Relaxed surfaces of TlRh2O4 (Pnma)

Miller indices refer to the conventional cell with roughly a = 9.1 Å, b = 3.1 Å, c = 10.9 Å. A slab's termination, or an adsorbate's site, needn't be the most stable one. Unless it was free, the lattice is the bulk crystal's, which may come from another functional.

A (001) slab (16 O, 8 Rh and 4 Tl atoms), relaxed in r2SCAN with the first 12 atoms held:
28
Lattice="3.1068 0 0 0 9.4101 0 0 0 24.7305" pbc="T T F"
O 2.33 5.411 10.312
Rh 2.33 0.808 10.629
Rh 0.777 4.144 10.768
O 2.33 2.835 11.114
Tl 0.777 7.164 11.429
O 0.777 0.341 11.882
O 0.777 5.046 12.849
Tl 0.777 2.459 13.302
O 2.33 7.54 13.616
Rh 0.777 8.849 13.962
Rh 2.33 5.513 14.102
O 2.33 0.706 14.418
Tl 2.33 2.174 7.429
O 2.33 8.987 7.355
O 0.777 6.604 8.01
Rh 2.33 5.414 8.367
Rh 0.777 8.556 8.478
O 0.777 4.058 8.736
O 0.777 1.04 9.296
O 2.33 8.387 9.848
O 2.33 3.682 14.883
O 0.777 5.745 15.434
O 0.777 8.763 15.995
Rh 0.777 3.851 16.253
Rh 2.33 0.709 16.363
O 0.777 1.899 16.721
Tl 2.33 6.879 17.302
O 2.33 4.282 17.375

A (102) slab (48 O, 24 Rh and 12 Tl atoms), relaxed in r2SCAN with the first 30 atoms held:
84
Lattice="3.1068 0 0 0 21.9505 0 0 0 28.3339" pbc="T T F"
O 2.33 1.907 11.418
O 0.777 12.88 12.043
O 0.777 3.907 12.073
Tl 2.33 10.803 12.099
Tl 0.777 0.009 12.208
O 0.777 19.414 12.335
Rh 2.33 3.04 13.094
O 0.777 6.733 13.142
Rh 2.33 13.731 13.086
Rh 2.33 8.054 13.403
O 2.33 17.157 13.438
Rh 2.33 19.17 13.65
O 0.777 9.354 13.781
O 0.777 1.995 13.928
O 0.777 14.676 14.057
O 2.33 21.157 14.277
O 2.33 11.888 14.406
O 2.33 4.528 14.553
Rh 0.777 16.663 14.684
Rh 0.777 5.829 14.931
O 0.777 18.676 14.895
Rh 0.777 0.151 15.248
O 2.33 7.15 15.192
Rh 0.777 10.842 15.24
O 2.33 16.419 15.999
Tl 2.33 13.873 16.126
Tl 0.777 3.08 16.235
O 2.33 1.002 16.291
O 2.33 9.975 16.261
O 0.777 11.975 16.916
Tl 2.33 3.214 7.149
Tl 0.777 14.044 7.052
O 0.777 17.37 7.267
O 0.777 5.29 7.369
O 0.777 11.766 7.674
Rh 2.33 6.256 8.111
O 0.777 20.733 8.203
Rh 2.33 16.802 8.254
Rh 2.33 0.034 8.615
O 2.33 9.425 8.579
O 0.777 7.183 8.845
Rh 2.33 11.409 8.845
O 0.777 1.27 8.945
O 0.777 15.745 9.111
O 2.33 13.33 9.412
O 2.33 3.602 9.544
O 2.33 18.398 9.537
Rh 0.777 8.887 9.751
Rh 0.777 19.658 9.871
O 0.777 10.841 10.097
O 2.33 20.919 10.26
Rh 0.777 2.688 10.378
Rh 0.777 14.136 10.412
Tl 2.33 5.792 11.053
O 2.33 8.533 11.074
Tl 0.777 17.019 11.411
O 2.33 14.927 11.497
O 0.777 20.906 16.837
Tl 2.33 18.814 16.923
O 0.777 5.349 17.26
Tl 0.777 8.09 17.281
Rh 2.33 21.697 17.922
Rh 2.33 11.194 17.956
O 0.777 14.914 18.074
O 2.33 3.042 18.237
Rh 2.33 16.175 18.463
Rh 2.33 4.995 18.583
O 0.777 10.28 18.79
O 0.777 17.435 18.797
O 0.777 0.553 18.922
O 2.33 20.088 19.222
O 2.33 12.612 19.389
Rh 0.777 2.473 19.489
O 2.33 6.699 19.489
Rh 0.777 13.849 19.719
O 0.777 4.458 19.755
O 2.33 15.1 20.13
Rh 0.777 19.031 20.08
Rh 0.777 7.626 20.223
O 2.33 2.116 20.66
O 2.33 8.593 20.964
O 2.33 18.463 21.067
Tl 0.777 10.668 21.185
Tl 2.33 21.789 21.282

A (100) slab (32 O, 16 Rh and 8 Tl atoms), relaxed in r2SCAN with the first 28 atoms held:
56
Lattice="3.1068 0 0 0 11.2972 0 0 0 33.0081" pbc="T T F"
Tl 0.777 1.888 11.905
O 2.33 4.076 12.281
O 2.33 0.234 13.126
Rh 0.777 10.209 13.343
O 0.777 6.42 13.445
Rh 0.777 4.421 13.591
O 2.33 8.956 13.811
O 0.777 2.341 14.492
Rh 2.33 6.876 14.712
O 2.33 4.878 14.858
Rh 2.33 1.088 14.96
O 0.777 11.063 15.177
O 0.777 7.222 16.022
Tl 2.33 9.409 16.398
Tl 0.777 3.761 16.61
O 2.33 1.573 16.986
O 2.33 5.415 17.831
Rh 0.777 6.737 18.048
O 0.777 10.526 18.15
Rh 0.777 1.227 18.296
O 2.33 7.99 18.516
O 0.777 3.308 19.197
Rh 2.33 10.07 19.417
O 2.33 0.771 19.563
Rh 2.33 4.561 19.665
O 0.777 5.882 19.882
O 0.777 9.724 20.727
Tl 2.33 7.537 21.103
Tl 0.777 3.723 6.951
O 2.33 1.794 7.797
O 2.33 5.567 8.411
O 0.777 10.655 8.741
Rh 0.777 6.879 8.831
Rh 0.777 1.355 8.97
O 2.33 8.095 9.286
O 0.777 3.342 9.767
Rh 2.33 10.114 9.926
O 2.33 0.787 10.193
Rh 2.33 4.573 10.231
O 0.777 5.878 10.5
O 0.777 9.71 11.281
Tl 2.33 7.606 11.74
Tl 0.777 1.958 21.268
O 2.33 4.062 21.727
O 2.33 0.229 22.508
O 0.777 6.436 22.815
Rh 0.777 10.222 22.777
Rh 0.777 4.465 23.082
O 2.33 8.99 23.241
O 0.777 2.446 23.722
Rh 2.33 7.004 24.038
Rh 2.33 1.231 24.177
O 2.33 5.006 24.267
O 0.777 11.216 24.597
O 0.777 7.442 25.211
Tl 2.33 9.371 26.057
